Relaxed structures from a DFT study of a free-standing 0.43 nm diameter [100] nanowire of CoSi (P213); 6 atoms per repeat

They can include metastable forms, forms that only their symmetry keeps from distorting, and reference structures, such as a clean host or a free molecule. Many lattices were held, and may come from another functional.

A wire (3 Co and 3 Si atoms), relaxed in PBEsol:
6
Lattice="4.3833 0 0 0 14.8 0 0 -7.4 12.8172" pbc="T F F"
Si 0.808 4.796 5.497
Si 3.876 2.543 5.847
Co 1.683 2.698 5.923
Co 3.008 4.644 5.861
Co 0.354 3.856 7.49
Si 2.554 3.663 7.834

A wire (3 Co and 3 Si atoms), relaxed in r2SCAN:
6
Lattice="4.3833 0 0 0 14.8 0 0 -7.4 12.8172" pbc="T F F"
Si 0.804 4.759 5.507
Si 3.873 2.575 5.864
Co 1.681 2.68 5.916
Co 3.003 4.669 5.851
Co 0.362 3.867 7.515
Si 2.561 3.65 7.798

A wire (3 Co and 3 Si atoms, net moment 1.6 μB), relaxed in r2SCAN:
6
Lattice="4.3833 0 0 0 14.8 0 0 -7.4 12.8172" pbc="T F F"
Si 0.685 4.771 5.4
Co 1.672 2.588 5.82
Si 3.875 2.625 5.891
Co 2.859 4.726 5.974
Co 0.508 3.961 7.489
Si 2.683 3.529 7.878
